Relaxed structures: P63/mmc NbSe2(0001) on Pm-3m CsHgF3(110)

11 cells of NbSe2(0001) on 4 of CsHgF3(110), with [5-4-10] along [001]; the film is strained by +5.0% and −1.6% in the plane and −0.8% along its normal. The learned potential PET-MAD placed the film on the substrate, for up to three pairs of terminations. DFT then relaxed up to 6 Å on each side of the interface, with the rest of the substrate held and the rest of the film rigid, and the same atoms of each slab alone.

The interface (28 Cs, 84 F, 28 Hg, 22 Nb and 44 Se atoms), relaxed in r2SCAN+rVV10:
206
Lattice="9.145 0 0 0 12.9331 0 0 0 48" pbc="T T F"
F 2.284 4.933 7.193
F 6.856 4.933 7.193
F 2.284 11.399 7.193
F 6.856 11.399 7.193
Hg 2.288 3.244 8.417
Hg 6.86 3.244 8.417
Hg 2.288 9.711 8.417
Hg 6.86 9.711 8.417
F 0.002 2.889 8.506
F 4.575 2.889 8.506
Cs 4.571 6.312 8.479
Cs 9.143 6.312 8.479
F 0.002 9.356 8.506
F 4.575 9.356 8.506
Cs 4.571 12.778 8.479
Cs 9.143 12.778 8.479
F 2.287 1.606 9.828
F 6.86 1.606 9.828
F 2.287 8.072 9.828
F 6.86 8.072 9.828
F 2.282 4.86 10.212
F 6.854 4.86 10.212
F 2.282 11.327 10.212
F 6.854 11.327 10.212
F 0.004 0.113 11.667
Hg 2.289 0.057 11.672
F 4.577 0.113 11.667
Hg 6.862 0.057 11.672
Cs 0.002 3.266 11.665
Cs 4.574 3.266 11.665
Hg 2.289 6.524 11.672
Hg 6.862 6.524 11.672
F 0.004 6.579 11.667
F 4.577 6.579 11.667
Cs 0.002 9.732 11.665
Cs 4.574 9.732 11.665
F 2.286 1.617 13.282
F 6.859 1.617 13.282
F 2.286 4.85 13.282
F 6.859 4.85 13.282
F 2.286 8.083 13.282
F 6.859 8.083 13.282
F 2.286 11.316 13.282
F 6.859 11.316 13.282
Cs 0 0 14.899
Cs 4.572 0 14.899
F 0 3.233 14.899
Hg 2.286 3.233 14.899
F 4.572 3.233 14.899
Hg 6.859 3.233 14.899
Cs 0 6.466 14.899
Cs 4.572 6.466 14.899
F 0 9.7 14.899
Hg 2.286 9.7 14.899
F 4.572 9.7 14.899
Hg 6.859 9.7 14.899
F 2.286 1.617 16.515
F 6.859 1.617 16.515
F 2.286 4.85 16.515
F 6.859 4.85 16.515
F 2.286 8.083 16.515
F 6.859 8.083 16.515
F 2.286 11.316 16.515
F 6.859 11.316 16.515
F 0 0 18.132
Hg 2.286 0 18.132
F 4.572 0 18.132
Hg 6.859 0 18.132
Cs 0 3.233 18.132
Cs 4.572 3.233 18.132
F 0 6.466 18.132
Hg 2.286 6.466 18.132
F 4.572 6.466 18.132
Hg 6.859 6.466 18.132
Cs 0 9.7 18.132
Cs 4.572 9.7 18.132
F 2.286 1.617 19.749
F 6.859 1.617 19.749
F 2.286 4.85 19.749
F 6.859 4.85 19.749
F 2.286 8.083 19.749
F 6.859 8.083 19.749
F 2.286 11.316 19.749
F 6.859 11.316 19.749
Cs 0 0 21.365
Cs 4.572 0 21.365
F 0 3.233 21.365
Hg 2.286 3.233 21.365
F 4.572 3.233 21.365
Hg 6.859 3.233 21.365
Cs 0 6.466 21.365
Cs 4.572 6.466 21.365
F 0 9.7 21.365
Hg 2.286 9.7 21.365
F 4.572 9.7 21.365
Hg 6.859 9.7 21.365
F 2.286 1.617 22.982
F 6.859 1.617 22.982
F 2.286 4.85 22.982
F 6.859 4.85 22.982
F 2.286 8.083 22.982
F 6.859 8.083 22.982
F 2.286 11.316 22.982
F 6.859 11.316 22.982
F 4.601 0.123 24.55
Hg 2.298 0.046 24.586
Hg 6.871 0.041 24.57
F 9.138 0.123 24.56
Cs 0.013 3.269 24.567
Cs 4.549 3.277 24.569
Hg 2.274 6.532 24.601
Hg 6.841 6.527 24.595
F 4.58 6.604 24.605
F 9.109 6.608 24.567
Cs 0.015 9.732 24.586
Cs 4.564 9.727 24.594
F 2.28 4.818 25.992
F 6.83 4.851 26.043
F 2.291 11.246 25.976
F 6.874 11.286 26.005
F 2.321 1.595 26.322
F 6.871 1.604 26.414
F 2.268 8.051 26.401
F 6.82 8.099 26.506
F 0.054 2.9 27.702
F 4.472 3.031 27.738
Cs 9.052 6.408 27.681
Cs 0.071 12.825 27.682
Cs 4.621 12.912 27.653
Hg 6.856 3.191 27.796
Hg 2.256 3.267 27.832
Cs 4.514 6.35 27.782
F 4.529 9.43 27.783
F 0.077 9.479 27.811
Hg 6.858 9.756 27.848
Hg 2.306 9.767 27.86
F 2.053 5.109 28.904
F 6.905 11.519 28.931
F 2.444 11.657 28.873
F 6.852 4.838 29.002
Se 2.369 1.423 31.271
Se 5.694 2.53 31.301
Se 9.031 3.753 31.26
Se 0.712 7.255 31.336
Se 7.378 9.593 31.324
Se 4.878 11.926 31.284
Se 8.2 0.21 31.359
Se 3.296 4.89 31.377
Se 6.535 6.162 31.404
Se 4.018 8.424 31.364
Se 1.517 10.726 31.359
Nb 4.291 0.9 32.935
Nb 1.101 12.741 32.946
Nb 7.667 2.255 32.956
Nb 1.806 3.413 32.959
Nb 5.287 4.499 33.013
Nb 8.539 5.609 32.986
Nb 2.621 6.809 32.99
Nb 6.014 8.125 33.029
Nb 0.161 9.212 33.019
Nb 3.536 10.468 32.979
Nb 6.805 11.534 32.976
Se 8.218 0.21 34.543
Se 2.373 1.411 34.579
Se 5.686 2.484 34.594
Se 3.251 4.869 34.623
Se 6.544 6.119 34.632
Se 0.7 7.237 34.639
Se 3.996 8.434 34.603
Se 1.538 10.785 34.621
Se 4.876 11.969 34.641
Se 9.031 3.718 34.655
Se 7.375 9.633 34.67
Se 6.178 0.571 37.646
Se 0.358 1.747 37.646
Se 3.684 2.923 37.646
Se 7.009 4.099 37.646
Se 1.19 5.274 37.646
Se 4.515 6.45 37.646
Se 7.841 7.626 37.646
Se 2.021 8.802 37.646
Se 5.346 9.977 37.646
Se 8.672 11.153 37.646
Se 2.852 12.329 37.646
Nb 4.213 0.954 39.27
Nb 7.538 2.13 39.27
Nb 1.719 3.306 39.27
Nb 5.044 4.481 39.27
Nb 8.37 5.657 39.27
Nb 2.55 6.833 39.27
Nb 5.876 8.009 39.27
Nb 0.056 9.184 39.27
Nb 3.382 10.36 39.27
Nb 6.707 11.536 39.27
Nb 0.888 12.712 39.27
Se 6.179 0.57 40.915
Se 0.36 1.746 40.915
Se 3.685 2.921 40.915
Se 7.011 4.097 40.915
Se 1.191 5.273 40.915
Se 4.517 6.448 40.915
Se 7.842 7.624 40.915
Se 2.022 8.8 40.915
Se 5.348 9.976 40.915
Se 8.673 11.151 40.915
Se 2.854 12.327 40.915

The strained slab of P63/mmc NbSe2(0001) alone (22 Nb and 44 Se atoms), relaxed in r2SCAN+rVV10:
66
Lattice="9.145 0 0 0 12.9331 0 0 0 23.04" pbc="T T F"
Se 8.185 0.197 6.733
Se 2.366 1.372 6.733
Se 5.691 2.548 6.733
Se 9.017 3.724 6.733
Se 3.197 4.899 6.733
Se 6.523 6.075 6.733
Se 0.703 7.251 6.733
Se 4.029 8.427 6.733
Se 7.354 9.602 6.733
Se 1.535 10.778 6.733
Se 4.86 11.954 6.733
Nb 4.334 0.983 8.387
Nb 7.659 2.159 8.387
Nb 1.84 3.335 8.387
Nb 5.165 4.51 8.387
Nb 8.491 5.686 8.387
Nb 2.671 6.862 8.387
Nb 5.997 8.038 8.387
Nb 0.177 9.213 8.387
Nb 3.503 10.389 8.387
Nb 6.828 11.565 8.387
Nb 1.008 12.741 8.387
Se 8.185 0.195 10.022
Se 2.366 1.371 10.022
Se 5.691 2.546 10.022
Se 9.017 3.722 10.022
Se 3.197 4.898 10.022
Se 6.523 6.073 10.022
Se 0.703 7.249 10.022
Se 4.029 8.425 10.022
Se 7.354 9.601 10.022
Se 1.534 10.776 10.022
Se 4.86 11.952 10.022
Se 6.171 0.559 12.977
Se 0.352 1.735 12.977
Se 3.677 2.911 12.977
Se 7.003 4.087 12.977
Se 1.183 5.262 12.977
Se 4.508 6.438 12.977
Se 7.834 7.614 12.977
Se 2.014 8.789 12.977
Se 5.34 9.965 12.977
Se 8.665 11.141 12.977
Se 2.846 12.317 12.977
Nb 4.206 0.942 14.601
Nb 7.532 2.118 14.601
Nb 1.712 3.294 14.601
Nb 5.038 4.469 14.601
Nb 8.363 5.645 14.601
Nb 2.544 6.821 14.601
Nb 5.869 7.997 14.601
Nb 0.05 9.172 14.601
Nb 3.375 10.348 14.601
Nb 6.7 11.524 14.601
Nb 0.881 12.7 14.601
Se 6.173 0.558 16.246
Se 0.353 1.733 16.246
Se 3.679 2.909 16.246
Se 7.004 4.085 16.246
Se 1.184 5.261 16.246
Se 4.51 6.436 16.246
Se 7.835 7.612 16.246
Se 2.016 8.788 16.246
Se 5.341 9.963 16.246
Se 8.667 11.139 16.246
Se 2.847 12.315 16.246
